Relaxed structures: Fm-3m K2Te(111) on Pn-3m Cu2O(111)

1 cell of K2Te(111) on 1 of Cu2O(111), with [01-1] along [10-1]; the film is strained by +4.3% and +4.3% in the plane and −3.0% along its normal. The learned potential PET-MAD placed the film on the substrate, for up to three pairs of terminations. DFT then relaxed up to 6 Å on each side of the interface, with the rest of the substrate held and the rest of the film rigid, and the same atoms of each slab alone.

The interface (36 Cu, 8 K, 18 O and 4 Te atoms), relaxed in r2SCAN+rVV10:
66
Lattice="5.996 0 0 -2.998 5.1927 0 0 0 50.4" pbc="T T F"
O 2.999 1.243 6.673
Cu 1.519 0.443 7.327
Cu 4.487 0.474 7.343
Cu 2.973 2.923 7.339
Cu 0.066 2.376 7.556
O 2.997 4.707 7.829
O -0.016 3.453 9.118
Cu 3.002 4.97 9.668
Cu -0.008 5.177 9.697
Cu -1.496 2.603 9.783
Cu 1.473 2.617 9.79
O 2.985 1.713 10.304
O 0 0 11.502
Cu 0 1.731 12.114
Cu 2.998 1.731 12.114
Cu -1.499 4.327 12.114
Cu 1.499 4.327 12.114
O 0 3.462 12.726
O 2.998 1.731 13.95
Cu 1.499 0.865 14.562
Cu 4.497 0.865 14.562
Cu 0 3.462 14.562
Cu 2.998 3.462 14.562
O 0 0 15.174
O 0 3.462 16.398
Cu 0 0 17.01
Cu 2.998 0 17.01
Cu -1.499 2.596 17.01
Cu 1.499 2.596 17.01
O 2.998 1.731 17.622
O 0 0 18.846
Cu 0 1.731 19.458
Cu 2.998 1.731 19.458
Cu -1.499 4.327 19.458
Cu 1.499 4.327 19.458
O 0 3.462 20.07
O 2.998 1.731 21.294
Cu 1.499 0.865 21.906
Cu 4.497 0.865 21.906
Cu 0 3.462 21.906
Cu 2.998 3.462 21.906
O 0 0 22.514
O 0.004 3.461 23.721
Cu 3.004 0.012 24.336
Cu 1.516 2.587 24.331
Cu 4.489 2.586 24.331
Cu 0.001 0.003 24.35
O 3.002 1.729 24.999
O 0.005 0.003 26.193
Cu 0.003 1.842 26.484
Cu -1.408 4.268 26.492
Cu 1.416 4.269 26.492
Cu 3.009 1.77 26.896
O 0.005 3.464 27.319
K 0.005 0.034 28.97
Te 3.004 1.761 29.35
K 0.006 3.49 29.945
K 3.001 1.751 32.637
Te 0.003 3.481 33.726
K 0.002 0.02 34.815
K 0.003 3.482 37.192
Te 0.003 0.019 38.281
K 3 1.75 39.371
K -0.009 0.018 41.727
Te 2.987 1.745 42.849
K -0.014 3.478 43.775

The strained slab of Fm-3m K2Te(111) alone (8 K and 4 Te atoms), relaxed in r2SCAN+rVV10:
12
Lattice="5.996 0 0 -2.998 5.1927 0 0 0 28.8" pbc="T T F"
K -0.012 0.026 6.629
Te 2.985 1.753 7.555
K -0.008 3.484 8.676
K 2.998 1.746 11.033
Te 0.001 3.476 12.122
K 0 0.014 13.212
K 0 3.476 15.588
Te 0.001 0.014 16.677
K 2.998 1.745 17.767
K 5.985 0.013 20.123
Te 2.984 1.74 21.245
K -0.016 3.473 22.171
